Relaxed structures: V4InGaC2

In V4InGaC2, every Ga atom was replaced by Al, Si or Zn. Each began in the structure of V4InGaC2, and the atoms and the lattice relaxed within its symmetry.

V4InGaC2 (P-6m2), relaxed in BEEF-vdW (VASP):
{"group": "P-6m2", "cell": {"a": 2.987, "c": 13.243}, "sites": [["C", "2h", "1/3", "2/3", 0.2593], ["Ga", "1b", 0, 0, 0.5], ["In", "1e", "2/3", "1/3", 0], ["V", "2g", 0, 0, 0.1789], ["V", "2i", "2/3", "1/3", 0.3413]]}

V4InGaC2 (P-6m2), relaxed in WC (Quantum ESPRESSO):
{"group": "P-6m2", "cell": {"a": 2.951, "c": 13.063}, "sites": [["C", "2h", "1/3", "2/3", 0.2592], ["Ga", "1b", 0, 0, 0.5], ["In", "1e", "2/3", "1/3", 0], ["V", "2g", 0, 0, 0.1781], ["V", "2i", "2/3", "1/3", 0.3418]]}

V4InGaC2 (P-6m2), relaxed in r2SCAN+D3(BJ)-ATM (our DFT code):
{"group": "P-6m2", "cell": {"a": 2.955, "c": 13.105}, "sites": [["C", "2h", "1/3", "2/3", 0.2593], ["Ga", "1b", 0, 0, 0.5], ["In", "1e", "2/3", "1/3", 0], ["V", "2g", 0, 0, 0.1783], ["V", "2i", "2/3", "1/3", 0.3419]]}

V4InGaC2 (P-6m2), relaxed in HSE06 (our DFT code):
{"group": "P-6m2", "cell": {"a": 2.945, "c": 13.09}, "sites": [["C", "2h", "1/3", "2/3", 0.259], ["Ga", "1b", 0, 0, 0.5], ["In", "1e", "2/3", "1/3", 0], ["V", "2g", 0, 0, 0.1792], ["V", "2i", "2/3", "1/3", 0.3408]]}

V4InGaC2 (P-6m2), relaxed in HSE03 (our DFT code):
{"group": "P-6m2", "cell": {"a": 2.948, "c": 13.105}, "sites": [["C", "2h", "1/3", "2/3", 0.2591], ["Ga", "1b", 0, 0, 0.5], ["In", "1e", "2/3", "1/3", 0], ["V", "2g", 0, 0, 0.1793], ["V", "2i", "2/3", "1/3", 0.3407]]}

V4InAlC2 (P-6m2), relaxed in HSE03 (our DFT code):
{"group": "P-6m2", "cell": {"a": 2.938, "c": 13.223}, "sites": [["Al", "1b", 0, 0, 0.5], ["C", "2h", "1/3", "2/3", 0.2572], ["In", "1e", "2/3", "1/3", 0], ["V", "2g", 0, 0, 0.1775], ["V", "2i", "2/3", "1/3", 0.3387]]}

V4InSiC2 (P-6m2), relaxed in PBEsol (our DFT code):
{"group": "P-6m2", "cell": {"a": 2.956, "c": 12.678}, "sites": [["C", "2h", "1/3", "2/3", 0.2653], ["In", "1e", "2/3", "1/3", 0], ["Si", "1b", 0, 0, 0.5], ["V", "2g", 0, 0, 0.1829], ["V", "2i", "2/3", "1/3", 0.352]]}

V4InSiC2 (P-6m2), relaxed in r2SCAN+D3(BJ)-ATM (our DFT code):
{"group": "P-6m2", "cell": {"a": 2.973, "c": 12.648}, "sites": [["C", "2h", "1/3", "2/3", 0.266], ["In", "1e", "2/3", "1/3", 0], ["Si", "1b", 0, 0, 0.5], ["V", "2g", 0, 0, 0.1836], ["V", "2i", "2/3", "1/3", 0.3538]]}

V4InSiC2 (P-6m2), relaxed in HSE06 (our DFT code):
{"group": "P-6m2", "cell": {"a": 2.983, "c": 12.463}, "sites": [["C", "2h", "1/3", "2/3", 0.2669], ["In", "1e", "2/3", "1/3", 0], ["Si", "1b", 0, 0, 0.5], ["V", "2g", 0, 0, 0.1859], ["V", "2i", "2/3", "1/3", 0.3543]]}

V4InSiC2 (P-6m2), relaxed in HSE03 (our DFT code):
{"group": "P-6m2", "cell": {"a": 2.984, "c": 12.486}, "sites": [["C", "2h", "1/3", "2/3", 0.267], ["In", "1e", "2/3", "1/3", 0], ["Si", "1b", 0, 0, 0.5], ["V", "2g", 0, 0, 0.186], ["V", "2i", "2/3", "1/3", 0.3544]]}

V4InZnC2 (P-6m2), relaxed in PBEsol (our DFT code):
{"group": "P-6m2", "cell": {"a": 2.939, "c": 13.142}, "sites": [["C", "2h", "1/3", "2/3", 0.2589], ["In", "1e", "2/3", "1/3", 0], ["V", "2g", 0, 0, 0.1773], ["V", "2i", "2/3", "1/3", 0.3388], ["Zn", "1b", 0, 0, 0.5]]}

V4InZnC2 (P-6m2), relaxed in BEEF-vdW (VASP):
{"group": "P-6m2", "cell": {"a": 2.981, "c": 13.35}, "sites": [["C", "2h", "1/3", "2/3", 0.2585], ["In", "1e", "2/3", "1/3", 0], ["V", "2g", 0, 0, 0.1775], ["V", "2i", "2/3", "1/3", 0.3376], ["Zn", "1b", 0, 0, 0.5]]}

V4InZnC2 (P-6m2), relaxed in WC (Quantum ESPRESSO):
{"group": "P-6m2", "cell": {"a": 2.944, "c": 13.137}, "sites": [["C", "2h", "1/3", "2/3", 0.259], ["In", "1e", "2/3", "1/3", 0], ["V", "2g", 0, 0, 0.1773], ["V", "2i", "2/3", "1/3", 0.3391], ["Zn", "1b", 0, 0, 0.5]]}

V4InZnC2 (P-6m2), relaxed in r2SCAN+D3(BJ)-ATM (our DFT code):
{"group": "P-6m2", "cell": {"a": 2.947, "c": 13.19}, "sites": [["C", "2h", "1/3", "2/3", 0.2592], ["In", "1e", "2/3", "1/3", 0], ["V", "2g", 0, 0, 0.1774], ["V", "2i", "2/3", "1/3", 0.3393], ["Zn", "1b", 0, 0, 0.5]]}

V4InZnC2 (P-6m2), relaxed in HSE06 (our DFT code):
{"group": "P-6m2", "cell": {"a": 2.939, "c": 13.228}, "sites": [["C", "2h", "1/3", "2/3", 0.258], ["In", "1e", "2/3", "1/3", 0], ["V", "2g", 0, 0, 0.1772], ["V", "2i", "2/3", "1/3", 0.336], ["Zn", "1b", 0, 0, 0.5]]}

V4InZnC2 (P-6m2), relaxed in HSE03 (our DFT code):
{"group": "P-6m2", "cell": {"a": 2.942, "c": 13.241}, "sites": [["C", "2h", "1/3", "2/3", 0.258], ["In", "1e", "2/3", "1/3", 0], ["V", "2g", 0, 0, 0.1773], ["V", "2i", "2/3", "1/3", 0.3361], ["Zn", "1b", 0, 0, 0.5]]}

V4InSiC2 (P-6m2), held on the lattice of V4InGaC2, relaxed in r2SCAN (our DFT code):
{"group": "P-6m2", "cell": {"a": 2.965, "c": 13.145}, "sites": [["C", "2h", "1/3", "2/3", 0.2663], ["In", "1e", "2/3", "1/3", 0], ["Si", "1b", 0, 0, 0.5], ["V", "2g", 0, 0, 0.1852], ["V", "2i", "2/3", "1/3", 0.3525]]}

V4InSiC2 (P-6m2), held on the lattice of V4InGaC2, relaxed in PBEsol (our DFT code):
{"group": "P-6m2", "cell": {"a": 2.946, "c": 13.069}, "sites": [["C", "2h", "1/3", "2/3", 0.2657], ["In", "1e", "2/3", "1/3", 0], ["Si", "1b", 0, 0, 0.5], ["V", "2g", 0, 0, 0.1842], ["V", "2i", "2/3", "1/3", 0.3513]]}

V4InSiC2 (P-6m2), held on the lattice of V4InGaC2, relaxed in r2SCAN+D3(BJ)-ATM (our DFT code):
{"group": "P-6m2", "cell": {"a": 2.955, "c": 13.106}, "sites": [["C", "2h", "1/3", "2/3", 0.2662], ["In", "1e", "2/3", "1/3", 0], ["Si", "1b", 0, 0, 0.5], ["V", "2g", 0, 0, 0.1848], ["V", "2i", "2/3", "1/3", 0.3527]]}

V4InSiC2 (P-6m2), held on the lattice of V4InGaC2, relaxed in HSE06 (our DFT code):
{"group": "P-6m2", "cell": {"a": 2.946, "c": 13.088}, "sites": [["C", "2h", "1/3", "2/3", 0.2674], ["In", "1e", "2/3", "1/3", 0], ["Si", "1b", 0, 0, 0.5], ["V", "2g", 0, 0, 0.1873], ["V", "2i", "2/3", "1/3", 0.3534]]}

V4InSiC2 (P-6m2), held on the lattice of V4InGaC2, relaxed in HSE03 (our DFT code):
{"group": "P-6m2", "cell": {"a": 2.949, "c": 13.103}, "sites": [["C", "2h", "1/3", "2/3", 0.2673], ["In", "1e", "2/3", "1/3", 0], ["Si", "1b", 0, 0, 0.5], ["V", "2g", 0, 0, 0.1873], ["V", "2i", "2/3", "1/3", 0.3533]]}
